Relaxed structures from a DFT study of the aqueous equilibrium [Ru(NH2OH)(H2O)5]³⁺ ⇌ [Ru(NH2OH)(OH)(H2O)4]²⁺ + H⁺; ligand, in any protonation state: hydroxylamine

They can include metastable forms and fragments. Learned potentials proposed many of the starting structures.

A dissolved species (13 H, 1 N, 6 O and 1 Ru atoms, charge +3, doublet), relaxed in B3LYP-D4 in a continuum of water:
21
pbc="F F F"
Ru -0.163 0.131 0.289
N 0.022 -1.249 -2.206
O -0.878 -0.879 -1.201
H 0.649 -2.004 -1.88
H 0.602 -0.444 -2.506
O -1.611 -0.774 1.495
O 1.221 1.051 -0.969
O 1.232 -1.342 0.636
O 0.512 1.161 1.964
O -1.535 1.637 -0.018
H -2.452 1.412 0.227
H 2.154 0.97 -0.698
H 2.169 -1.087 0.564
H -1.331 -0.907 2.418
H 1.323 1.69 1.866
H -0.519 -1.594 -3.014
H -1.895 -1.651 1.177
H 1.134 -1.838 1.468
H -0.133 1.709 2.446
H 1.067 1.997 -1.138
H -1.569 2.012 -0.917

A dissolved species (13 H, 1 N, 6 O and 1 Ru atoms, charge +3, doublet), relaxed in B3LYP-D4 in a continuum of water:
21
pbc="F F F"
Ru -0.06 0.2 0.242
N -0.403 -0.703 -2.44
O -0.97 0.125 -1.466
H -0.285 -1.669 -2.086
H -1.034 -0.721 -3.256
O 1.734 0.513 -0.734
O -0.4 2.252 0.316
O -1.876 -0.15 1.173
O 0.864 0.372 2.095
O 0.323 -1.84 0.149
H 0.52 -0.345 -2.742
H 2.105 1.411 -0.662
H 2.455 -0.108 -0.522
H -1.205 2.525 0.793
H -0.453 2.677 -0.559
H -1.897 -0.928 1.759
H -2.245 0.59 1.687
H 0.321 0.668 2.847
H 1.401 -0.379 2.404
H -0.154 -2.389 0.797
H 1.261 -2.099 0.205

A dissolved species (13 H, 1 N, 6 O and 1 Ru atoms, charge +3, doublet), relaxed in B3LYP-D4 in a continuum of water:
21
pbc="F F F"
Ru -0.301 -0.027 -0.129
N 1.58 1.699 1.159
O 0.424 1.7 0.371
H 1.731 2.656 1.514
H 2.404 1.419 0.6
O -1.027 0.874 -1.872
O -1.144 -1.826 -0.731
O 0.378 -0.864 1.657
O 1.494 -0.526 -0.995
O -2.093 0.49 0.743
H 1.941 -1.323 -0.657
H -2.417 -0.105 1.443
H -1.017 0.295 -2.655
H -1.627 -1.844 -1.576
H -0.323 -1.131 2.279
H 1.488 1.051 1.961
H -2.833 0.626 0.123
H 1.5 -0.585 -1.968
H -0.582 -2.62 -0.702
H -0.542 1.678 -2.131
H 0.967 -1.635 1.565

A dissolved species (13 H, 1 N, 6 O and 1 Ru atoms, charge +3, doublet), relaxed in B3LYP-D4 in a continuum of water:
21
pbc="F F F"
Ru -0.166 -0.194 0.203
N 1.042 0.045 -2.379
O 0.096 -0.686 -1.653
H 0.688 0.992 -2.597
H 1.93 0.136 -1.856
O -2.129 -0.887 0.013
O -0.661 1.715 -0.37
O 0.342 -2.11 0.763
O 1.823 0.421 0.363
O -0.533 0.256 2.195
H 1.223 -0.452 -3.266
H -2.479 -0.828 -0.894
H -2.772 -0.417 0.575
H -0.126 2.44 0.003
H -1.596 1.969 -0.267
H -0.388 -2.649 1.119
H 1.084 -2.191 1.389
H 2.369 -0.105 0.974
H 1.956 1.353 0.613
H -0.287 1.142 2.517
H -1.415 0.052 2.555

A dissolved species (13 H, 1 N, 6 O and 1 Ru atoms, charge +3, doublet), relaxed in B3LYP-D4 in a continuum of water:
21
pbc="F F F"
Ru 0.06 0.234 -0.168
N -0.575 -1.734 -0.127
O -0.417 -2.261 1.175
H -1.566 -1.815 -0.395
H -0.029 -2.317 -0.778
O 0.694 2.263 -0.231
O -1.784 0.856 -0.749
O 1.926 -0.358 0.373
O 0.634 0.111 -2.121
O -0.493 0.39 1.777
H -0.844 -3.139 1.193
H 1.651 2.403 -0.124
H 0.269 2.835 0.432
H -1.937 1.818 -0.773
H -2.58 0.439 -0.369
H 2.573 0.332 0.608
H 2.024 -1.087 1.012
H 0.804 0.956 -2.577
H 0.142 -0.462 -2.737
H -0.561 -0.471 2.239
H 0.007 1.008 2.341

A dissolved species (13 H, 1 N, 6 O and 1 Ru atoms, charge +3, doublet), relaxed in B3LYP-D4 in a continuum of water:
21
pbc="F F F"
Ru 0.304 -0.068 -0.065
N -1.382 0.733 -0.954
O -2.428 0.779 -0.005
H -1.693 0.166 -1.755
H -1.211 1.689 -1.298
O 2.039 -0.887 0.851
O -0.848 -1.577 0.65
O -0.086 1.066 1.57
O 1.493 1.408 -0.803
O 0.743 -1.183 -1.71
H -1.024 1.278 1.743
H 1.966 -1.83 1.081
H 2.388 1.482 -0.424
H -0.477 -2.123 1.368
H 1.4 -1.895 -1.603
H 2.306 -0.437 1.672
H 0.022 -1.528 -2.269
H 0.331 0.81 2.414
H -1.772 -1.365 0.879
H 1.138 2.31 -0.902
H -3.207 1.172 -0.442

A dissolved species (13 H, 1 N, 6 O and 1 Ru atoms, charge +3, doublet), relaxed in B3LYP-D4 in a continuum of water:
21
pbc="F F F"
Ru 0.275 -0.028 0.035
N -1.596 0.712 0.506
O -2.545 0.213 -0.415
H -1.886 0.433 1.455
H -1.615 1.741 0.466
O 2.208 -0.777 -0.437
O 1.147 1.78 0.352
O -0.029 0.494 -1.903
O 0.62 -0.581 1.959
O -0.556 -1.85 -0.3
H -3.419 0.56 -0.153
H 2.529 -0.546 -1.327
H 2.29 -1.745 -0.372
H 2.112 1.786 0.486
H 0.756 2.413 0.981
H 0.52 0.054 -2.577
H -0.949 0.511 -2.228
H 1.55 -0.698 2.226
H 0.154 -0.144 2.695
H -0.071 -2.462 -0.884
H -1.496 -1.864 -0.563

A dissolved species (13 H, 1 N, 6 O and 1 Ru atoms, charge +3, doublet), relaxed in B3LYP-D4 in a continuum of water:
21
pbc="F F F"
Ru 0.151 0.192 -0.269
N -1.749 -1.634 0.84
O -1.128 -1.26 -0.357
H -1.083 -2.122 1.463
H -2.128 -0.81 1.34
O -0.901 1.264 -1.678
O 1.231 -0.831 1.15
O 1.555 1.724 -0.279
O 1.155 -0.707 -1.867
O -0.932 1.091 1.274
H -2.524 -2.277 0.615
H -1.853 1.381 -1.503
H -0.822 0.935 -2.592
H 1.334 -0.397 2.017
H 2.115 -1.139 0.879
H 1.978 1.955 0.567
H 2.257 1.699 -0.953
H 2.122 -0.586 -1.851
H 1.012 -1.669 -1.931
H -1.352 1.938 1.039
H -0.437 1.253 2.098

A dissolved species (13 H, 1 N, 6 O and 1 Ru atoms, charge +3, doublet), relaxed in B3LYP-D4 in a continuum of water:
21
pbc="F F F"
Ru 0.258 -0.247 -0.006
N -2.039 1.093 1.027
O -1.189 0.006 1.256
H -1.504 1.972 0.915
H -2.611 0.943 0.178
O 0.479 1.815 -0.206
O -1.089 -0.186 -1.561
O 1.643 -0.307 1.52
O 1.795 -0.647 -1.345
O 0.042 -2.307 0.282
H 2.141 0.097 -1.869
H 0.389 2.16 -1.113
H 1.627 -1.121 2.057
H -0.861 -2.575 0.532
H -0.963 0.515 -2.226
H -2.67 1.186 1.839
H 1.31 2.182 0.146
H 1.631 0.44 2.145
H -1.222 -1.02 -2.048
H 0.271 -2.845 -0.497
H 2.561 -1.154 -1.023

A dissolved species (13 H, 1 N, 6 O and 1 Ru atoms, charge +3, doublet), relaxed in B3LYP-D4 in a continuum of water:
21
pbc="F F F"
Ru 0.068 0.229 -0.226
N 0.632 -0.744 2.408
O 1.131 0.073 1.388
H 1.142 -0.524 3.278
H -0.38 -0.583 2.56
O 0.195 -1.799 -0.524
O 1.842 0.611 -1.265
O -0.059 2.262 0.082
O -1.69 -0.094 0.856
O -0.989 0.461 -1.998
H -0.956 2.624 0.195
H -2.246 -0.831 0.543
H 2.643 0.3 -0.806
H 0.698 -2.088 -1.307
H -1.655 -0.214 -2.22
H -0.487 0.65 -2.81
H -0.646 -2.292 -0.526
H 0.777 -1.743 2.183
H 1.873 0.209 -2.151
H -2.279 0.679 0.928
H 0.386 2.814 -0.588

A dissolved species (13 H, 1 N, 6 O and 1 Ru atoms, charge +3, doublet), relaxed in B3LYP-D4 in a continuum of water:
21
pbc="F F F"
Ru -0.239 -0.099 0.24
N 1.804 1.563 -0.923
O 0.941 1.439 0.172
H 2.049 2.56 -1.032
H 1.36 1.225 -1.796
O -1.853 1.143 -0.04
O -1.528 -1.718 0.431
O 1.316 -1.4 0.533
O -0.438 0.274 2.289
O -0.067 -0.39 -1.824
H -2.41 0.969 -0.82
H -2.315 -1.609 0.993
H -0.511 -0.526 2.84
H 0.3 -1.253 -2.09
H 1.864 -1.247 1.324
H -2.452 1.235 0.724
H 2.673 1.025 -0.765
H -0.895 -0.28 -2.325
H 0.295 0.791 2.67
H 1.925 -1.543 -0.215
H -1.817 -2.158 -0.388

A dissolved species with 12 outer waters (37 H, 1 N, 18 O and 1 Ru atoms, charge +3, doublet), relaxed in B3LYP-D4 in a continuum of water:
57
pbc="F F F"
Ru 0.948 -0.248 -0.904
N -0.738 0.59 -1.804
O -1.987 0.439 -1.142
H -0.855 0.201 -2.748
H -0.573 1.607 -1.91
O 2.762 -1.033 -0.066
O -0.033 -1.828 -0.056
O 0.779 0.868 0.783
O 2.005 1.28 -1.754
O 1.225 -1.395 -2.569
H -0.149 1.133 1.088
H 2.975 -1.918 -0.45
H 2.9 1.422 -1.324
H -0.087 -1.884 0.946
H 1.856 -2.141 -2.403
H 2.692 -1.117 0.917
H 0.404 -1.773 -3.028
H 1.274 0.479 1.551
H -0.927 -2.062 -0.425
H 1.504 2.147 -1.773
H -2.641 1.031 -1.635
O -0.966 -2.269 -3.665
H -0.905 -3.127 -4.112
H -1.562 -2.41 -2.892
O -1.653 1.514 1.375
H -1.938 0.915 2.109
H -1.976 1.108 0.54
O -3.664 2.012 -2.402
H -3.345 2.929 -2.413
H -3.779 1.779 -3.337
O -2.35 -2.251 -1.293
H -2.545 -1.289 -1.234
H -3.119 -2.721 -0.935
O -2.197 -0.281 3.359
H -3.091 -0.657 3.369
H -2.049 0.086 4.269
O 4.304 1.268 -0.479
H 4.089 0.338 -0.255
H 5.102 1.225 -1.028
O 2.112 -0.678 2.511
H 2.612 -0.498 3.32
H 1.331 -1.232 2.757
O -0.241 -1.981 2.573
H -0.986 -1.411 2.903
H -0.401 -2.871 2.923
O -1.759 0.727 5.847
H -0.963 0.362 6.266
H -1.616 1.687 5.846
O -0.733 4.056 0.639
H -0.075 4.359 1.283
H -1.097 3.226 1.017
O 0.31 3.291 -1.741
H -0.023 3.637 -0.871
H 0.293 4.031 -2.365
O 3.014 -3.21 -1.659
H 3.851 -3.38 -2.121
H 2.68 -4.083 -1.396

A dissolved species with 12 outer waters (37 H, 1 N, 18 O and 1 Ru atoms, charge +3, doublet), relaxed in B3LYP-D4 in a continuum of water:
57
pbc="F F F"
Ru 0.014 -0.89 -0.309
N 1.742 -1.158 -2.603
O 0.632 -1.729 -1.965
H 1.386 -0.471 -3.307
H 2.35 -0.682 -1.912
O -1.843 -1.772 -0.741
O -0.512 0.896 -1.213
O 0.533 -2.574 0.753
O 1.941 -0.104 -0.009
O -0.728 -0.148 1.474
H 2.276 -1.9 -3.077
H -2.101 -1.555 -1.689
H -2.554 -1.404 -0.165
H 0.05 1.635 -0.842
H -1.475 1.162 -1.106
H -0.248 -2.934 1.267
H 1.251 -2.339 1.402
H 2.338 -0.49 0.822
H 1.909 0.886 0.071
H -0.364 0.701 1.851
H -1.718 -0.126 1.513
O 0.393 1.986 2.599
H -0.176 2.553 3.142
H 0.996 1.518 3.227
O -3.343 -0.296 0.988
H -3.446 0.472 0.375
H -4.157 -0.368 1.507
O -3.053 1.591 -0.931
H -3.187 2.536 -0.76
H -3.581 1.38 -1.742
O 2.554 4.75 -0.616
H 3.494 4.613 -0.816
H 2.2 5.194 -1.403
O 4.908 -2.75 2.621
H 4.806 -3.713 2.695
H 5.559 -2.63 1.911
O 2.532 -1.47 2.167
H 3.393 -1.927 2.329
H 2.358 -0.894 2.947
O -4.409 0.783 -3.154
H -5.327 0.499 -3.011
H -4.447 1.384 -3.916
O 1.225 2.453 0.035
H 0.964 2.514 0.982
H 1.705 3.282 -0.206
O -0.119 0.432 -3.921
H -0.11 1.149 -4.572
H -0.279 0.854 -3.05
O 1.991 0.389 4.165
H 2.803 0.784 4.523
H 1.516 0.052 4.941
O -1.639 -3.438 2.005
H -1.539 -3.572 2.961
H -2.289 -2.721 1.922
O -2.403 -1.18 -3.265
H -1.632 -0.681 -3.609
H -3.142 -0.533 -3.283

A dissolved species (12 H, 1 N, 6 O and 1 Ru atoms, charge +2, doublet), relaxed in B3LYP-D4 in a continuum of water:
20
pbc="F F F"
Ru -0.026 -0.054 0.338
N 1.392 -0.57 -1.071
O 0.787 -1.011 -2.276
H 1.969 -1.338 -0.701
H 2.022 0.209 -1.306
O -0.603 1.657 -0.788
O -1.481 0.385 1.849
O -1.434 -1.137 -0.721
O 0.533 -1.595 1.324
O 1.305 1.172 1.36
H 1.481 -1.431 -2.816
H -0.669 1.569 -1.754
H -1.411 2.11 -0.495
H -1.466 1.302 2.174
H -2.4 0.224 1.573
H -1.035 -1.584 -1.493
H -1.923 -1.809 -0.214
H 0.138 -1.588 2.213
H 0.893 1.797 1.983
H 1.928 1.693 0.824

A dissolved species (12 H, 1 N, 6 O and 1 Ru atoms, charge +2, doublet), relaxed in B3LYP-D4 in a continuum of water:
20
pbc="F F F"
Ru 0.093 -0.038 -0.385
N 0.004 -1.582 0.979
O 0.453 -1.159 2.257
H 0.611 -2.351 0.662
H -0.946 -1.961 1.09
O 0.233 1.515 -1.854
O 1.674 0.744 0.688
O -1.24 1.15 0.767
O 1.282 -1.147 -1.4
O -1.555 -0.755 -1.42
H 1.501 -0.73 -2.251
H -0.459 2.195 -1.784
H 1.673 0.431 1.614
H -1.182 1.091 1.736
H -2.277 -1.142 -0.894
H 0.553 -1.955 2.812
H -1.968 -0.122 -2.034
H 1.076 2.001 -1.837
H 1.746 1.715 0.705
H -1.272 2.098 0.549

A dissolved species (12 H, 1 N, 6 O and 1 Ru atoms, charge +2, doublet), relaxed in B3LYP-D4 in a continuum of water:
20
pbc="F F F"
Ru 0.288 0.115 -0.3
N 0.164 -1.425 1.072
O -1.18 -1.845 1.245
H 0.521 -1.135 1.994
H 0.717 -2.242 0.777
O 0.456 1.732 -1.694
O 2.013 0.864 0.578
O -0.833 1.369 0.995
O 1.327 -0.913 -1.538
O -1.471 -0.56 -1.146
H 1.324 -1.869 -1.363
H 0.647 1.437 -2.601
H 2.091 0.803 1.546
H -1.612 0.994 1.44
H -1.985 -1.118 -0.53
H -1.17 -2.647 1.801
H -2.069 0.126 -1.491
H -0.337 2.291 -1.764
H 2.212 1.788 0.342
H -1.104 2.233 0.639

A dissolved species (12 H, 1 N, 6 O and 1 Ru atoms, charge +2, doublet), relaxed in B3LYP-D4 in a continuum of water:
20
pbc="F F F"
Ru 0.057 0.093 -0.373
N -0.197 -1.38 1.047
O 0.623 -1.181 2.182
H 0.021 -2.3 0.642
H -1.178 -1.402 1.362
O 0.211 1.704 -1.735
O 1.752 0.762 0.665
O -1.233 1.292 0.804
O 1.146 -1.04 -1.463
O -1.596 -0.53 -1.52
H 1.98 -1.271 -1.019
H 1.116 1.961 -1.982
H 1.804 0.322 1.536
H -0.834 1.811 1.522
H -1.43 -1.352 -2.015
H 0.535 -1.967 2.753
H -2.416 -0.687 -1.019
H -0.269 1.568 -2.571
H 1.765 1.719 0.841
H -1.855 1.879 0.343

A dissolved species (12 H, 1 N, 6 O and 1 Ru atoms, charge +2, doublet), relaxed in B3LYP-D4 in a continuum of water:
20
pbc="F F F"
Ru 0.162 0.128 -0.217
N -0.607 -1.669 1.881
O 0.499 -0.982 1.378
H -1.403 -1.033 2.058
H -0.34 -2.123 2.768
O -1.874 0.35 0.285
O -0.084 1.455 -1.84
O -0.373 -1.389 -1.283
O 0.687 1.849 0.946
O 2.205 -0.092 -0.678
H 2.377 -0.354 -1.599
H 0.625 1.452 -2.507
H 0.402 -1.834 -1.664
H 1.531 2.271 0.71
H -2.477 -0.064 -0.358
H 0.029 2.564 0.985
H -2.174 1.271 0.378
H -0.919 -2.399 1.218
H 2.651 -0.763 -0.131
H -0.919 1.361 -2.331

A dissolved species (12 H, 1 N, 6 O and 1 Ru atoms, charge +2, doublet), relaxed in B3LYP-D4 in a continuum of water:
20
pbc="F F F"
Ru 0.133 0.239 -0.208
N -0.558 -1.736 1.72
O 0.453 -0.819 1.435
H -1.382 -1.281 2.146
H -0.197 -2.444 2.376
O -1.891 0.658 0.2
O -0.103 1.434 -1.922
O -0.489 -1.376 -1.085
O 0.753 1.998 0.83
O 2.157 -0.099 -0.663
H 2.32 -0.363 -1.586
H 0.614 1.406 -2.579
H 0.256 -1.874 -1.462
H 1.625 2.348 0.58
H -2.091 0.915 1.117
H 0.141 2.753 0.811
H -2.501 -0.071 -0.013
H -0.852 -2.199 0.835
H 2.546 -0.806 -0.119
H -0.934 1.317 -2.414

A dissolved species (12 H, 1 N, 6 O and 1 Ru atoms, charge +2, doublet), relaxed in B3LYP-D4 in a continuum of water:
20
pbc="F F F"
Ru 0.227 -0.178 0.263
N -1.579 1.421 -1.24
O -0.241 1.394 -0.846
H -1.763 0.776 -2.026
H -2.173 1.142 -0.432
O 0.81 -1.792 1.482
O 2.032 -0.47 -0.836
O -1.448 0.047 1.22
O 1.296 1.153 1.49
O -0.777 -1.584 -0.94
H -1.824 2.377 -1.536
H 1.75 -1.83 1.733
H 0.574 -2.677 1.155
H 1.94 -0.656 -1.785
H 2.694 0.238 -0.758
H -1.343 0.667 1.961
H 1.044 2.082 1.344
H 1.175 0.999 2.444
H -1.739 -1.626 -0.794
H -0.654 -1.485 -1.9

A dissolved species (12 H, 1 N, 6 O and 1 Ru atoms, charge +2, doublet), relaxed in B3LYP-D4 in a continuum of water:
20
pbc="F F F"
Ru -0.218 -0.258 -0.186
N 1.213 0.965 -1.027
O 1.304 2.195 -0.326
H 0.959 1.167 -2.004
H 2.148 0.535 -1.031
O 0.858 -1.97 -0.64
O -1.066 -0.268 -1.906
O -1.272 1.429 0.369
O 0.779 -0.217 1.69
O -1.703 -1.558 0.647
H -0.699 2.213 0.473
H 1.22 0.61 1.95
H -1.83 -0.869 -1.928
H 1.828 -1.923 -0.568
H -2.584 -1.47 0.245
H -1.843 -1.446 1.603
H 0.58 -2.762 -0.146
H 0.27 -0.514 2.463
H -1.813 1.35 1.174
H 1.869 2.791 -0.852

A dissolved species (12 H, 1 N, 6 O and 1 Ru atoms, charge +2, doublet), relaxed in B3LYP-D4 in a continuum of water:
20
pbc="F F F"
Ru -0.236 0.211 -0.247
N -0.863 -1.385 0.897
O 0.128 -2.399 0.943
H -1.717 -1.786 0.484
H -1.083 -1.116 1.866
O -1.249 1.568 0.952
O -1.788 -0.08 -1.329
O 1.469 0.508 0.99
O 0.343 1.842 -1.514
O 0.869 -1.105 -1.394
H -0.279 -3.187 1.35
H -0.943 2.49 0.886
H -1.305 1.365 1.902
H -1.862 0.617 -2.003
H 2.182 1.053 0.617
H 1.893 -0.28 1.372
H 1.142 1.675 -2.043
H 0.511 2.681 -1.05
H 1.093 -1.92 -0.905
H 1.694 -0.754 -1.773

A dissolved species (12 H, 1 N, 6 O and 1 Ru atoms, charge +2, doublet), relaxed in B3LYP-D4 in a continuum of water:
20
pbc="F F F"
Ru -0.204 0.282 -0.261
N -0.827 -1.301 0.911
O 0.151 -2.328 0.935
H -1.707 -1.708 0.563
H -0.995 -1.005 1.883
O -1.29 1.645 0.864
O -1.655 0.09 -1.498
O 1.432 0.618 1.051
O 0.423 1.955 -1.443
O 0.962 -1.031 -1.343
H -0.237 -3.092 1.402
H -1.003 2.57 0.755
H -1.359 1.487 1.822
H -2.166 -0.731 -1.393
H 2.114 1.241 0.747
H 1.902 -0.159 1.401
H 0.101 1.921 -2.36
H 1.387 2.064 -1.508
H 1.168 -1.845 -0.843
H 1.802 -0.674 -1.682

A dissolved species (12 H, 1 N, 6 O and 1 Ru atoms, charge +2, doublet), relaxed in B3LYP-D4 in a continuum of water:
20
pbc="F F F"
Ru -0.015 -0.078 0.338
N 0.788 1.078 -1.168
O -0.197 1.834 -1.848
H 1.276 0.497 -1.864
H 1.477 1.727 -0.763
O 1.728 -1.228 0.604
O -0.646 -1.447 -1.15
O -1.824 0.953 0.114
O -0.846 -1.296 1.862
O 0.577 1.216 1.619
H 0.263 2.512 -2.377
H 2.05 -1.662 -0.205
H 2.485 -0.718 0.944
H -1.446 -1.224 -1.656
H -0.723 -2.382 -0.897
H -2.122 1.398 0.927
H -1.712 1.655 -0.558
H -1.799 -1.474 1.781
H -0.415 -2.162 1.967
H 1.101 0.801 2.327

A dissolved species (12 H, 1 N, 6 O and 1 Ru atoms, charge +2, doublet), relaxed in B3LYP-D4 in a continuum of water:
20
pbc="F F F"
Ru 0.075 -0.028 -0.377
N -0.007 -1.578 0.98
O 0.442 -1.161 2.259
H 0.601 -2.343 0.658
H -0.956 -1.96 1.09
O 0.164 1.541 -1.833
O 1.646 0.764 0.705
O -1.272 1.138 0.78
O 1.28 -1.126 -1.388
O -1.56 -0.749 -1.427
H 1.514 -0.714 -2.237
H -0.078 2.419 -1.491
H 1.647 0.447 1.629
H -1.209 1.077 1.748
H -2.29 -1.134 -0.911
H 0.546 -1.96 2.809
H -1.961 -0.108 -2.041
H 1.038 1.656 -2.245
H 1.708 1.735 0.728
H -1.327 2.085 0.565

A dissolved species (12 H, 1 N, 6 O and 1 Ru atoms, charge +2, doublet), relaxed in B3LYP-D4 in a continuum of water:
20
pbc="F F F"
Ru 0.101 -0.04 -0.385
N 0.023 -1.585 0.978
O 0.462 -1.156 2.258
H 0.639 -2.348 0.665
H -0.924 -1.973 1.086
O 0.253 1.519 -1.848
O 1.686 0.747 0.682
O -1.233 1.139 0.776
O 1.289 -1.139 -1.409
O -1.548 -0.76 -1.419
H 1.498 -0.714 -2.259
H -0.548 2.061 -1.946
H 1.691 0.435 1.608
H -1.167 1.085 1.745
H -2.271 -1.148 -0.895
H 0.563 -1.95 2.816
H -1.962 -0.126 -2.032
H 0.974 2.15 -1.676
H 1.755 1.718 0.699
H -1.281 2.085 0.555

A dissolved species with 12 outer waters (36 H, 1 N, 18 O and 1 Ru atoms, charge +2, doublet), relaxed in B3LYP-D4 in a continuum of water:
56
pbc="F F F"
Ru 0.107 0.013 0.176
N 0.2 -1.073 1.931
O 1.233 -0.666 2.83
H 0.348 -2.074 1.725
H -0.668 -1.003 2.486
O 0.013 1.147 -1.659
O 1.686 1.149 0.863
O -1.15 1.393 1.108
O 1.288 -1.308 -0.691
O -1.553 -1.043 -0.418
H 1.235 -1.235 -1.657
H -0.358 2.044 -1.477
H 1.945 0.769 1.728
H -0.896 1.648 2.031
H -2.28 -1.121 0.274
H 1.981 -1.335 2.705
H -1.961 -0.696 -1.26
H 0.893 1.268 -2.121
H 2.515 1.229 0.302
H -1.305 2.208 0.562
O -3.41 -1.271 1.429
H -4.154 -0.674 1.253
H -3.018 -0.954 2.277
O 3.055 -2.498 2.343
H 2.463 -3.173 1.954
H 3.507 -2.124 1.549
O -2.335 0.122 -2.67
H -1.431 0.502 -2.662
H -2.431 -0.395 -3.507
O -2.725 -1.335 -4.957
H -2.315 -0.952 -5.749
H -2.356 -2.231 -4.903
O -3.733 2.367 -1.941
H -3.33 1.539 -2.301
H -4.057 2.851 -2.716
O 2.358 1.346 -2.871
H 2.497 2.167 -3.368
H 3.011 1.371 -2.132
O 1.077 -3.65 0.648
H 0.423 -4.277 0.308
H 1.124 -2.912 -0.01
O 3.876 1.199 -0.601
H 4.114 0.249 -0.436
H 4.63 1.737 -0.316
O -1.466 3.244 -0.776
H -2.34 3.068 -1.218
H -1.355 4.205 -0.731
O 3.878 -1.423 -0.067
H 2.914 -1.423 -0.339
H 4.319 -2.055 -0.655
O -0.362 1.636 3.671
H 0.475 1.135 3.676
H -0.201 2.442 4.185
O -2.13 -0.504 3.723
H -1.635 0.325 3.901
H -2.207 -0.963 4.572

A dissolved species with 12 outer waters (36 H, 1 N, 18 O and 1 Ru atoms, charge +2, doublet), relaxed in B3LYP-D4 in a continuum of water:
56
pbc="F F F"
Ru 0.038 0.353 0.119
N -0.901 -1.338 2.294
O 0.26 -0.77 1.746
H -1.7 -0.695 2.166
H -0.73 -1.514 3.314
O -1.997 0.644 0.617
O -0.136 1.677 -1.458
O -0.526 -1.17 -1.02
O 0.565 2.049 1.26
O 2.093 0.07 -0.231
H 2.386 -0.014 -1.173
H 0.675 1.919 -1.979
H 0.156 -1.46 -1.659
H 1.276 2.581 0.801
H -2.603 0.331 -0.099
H -0.224 2.637 1.359
H -2.173 1.602 0.805
H -1.104 -2.232 1.794
H 2.402 -0.763 0.22
H -0.926 1.635 -2.068
O 1.363 -2.432 -2.763
H 1.508 -3.124 -2.071
H 1.027 -2.897 -3.543
O -2.304 1.599 -2.995
H -2.114 1.398 -3.924
H -2.713 0.778 -2.628
O 2.566 -2.159 1.18
H 2.316 -2.903 0.587
H 1.717 -1.884 1.591
O 1.558 -4.078 -0.583
H 1.795 -5.018 -0.588
H 0.634 -4.025 -0.234
O -0.924 -3.385 0.34
H -0.854 -2.565 -0.237
H -1.721 -3.852 0.047
O -1.892 3.221 1.309
H -2.064 3.915 0.655
H -2.314 3.526 2.153
O -3.019 -0.582 -1.565
H -2.102 -0.979 -1.491
H -3.651 -1.314 -1.615
O -0.2 -1.795 4.966
H 0.279 -1.035 5.335
H -0.927 -1.95 5.59
O 2.161 2.326 -2.645
H 2.174 2.847 -3.462
H 2.526 1.438 -2.867
O 2.96 -0.277 -2.788
H 2.437 -1.113 -2.903
H 3.894 -0.534 -2.813
O -3.032 4.039 3.637
H -2.393 4.089 4.366
H -3.72 3.433 3.957
O 2.431 3.422 -0.08
H 3.324 3.267 0.265
H 2.442 3.056 -0.993
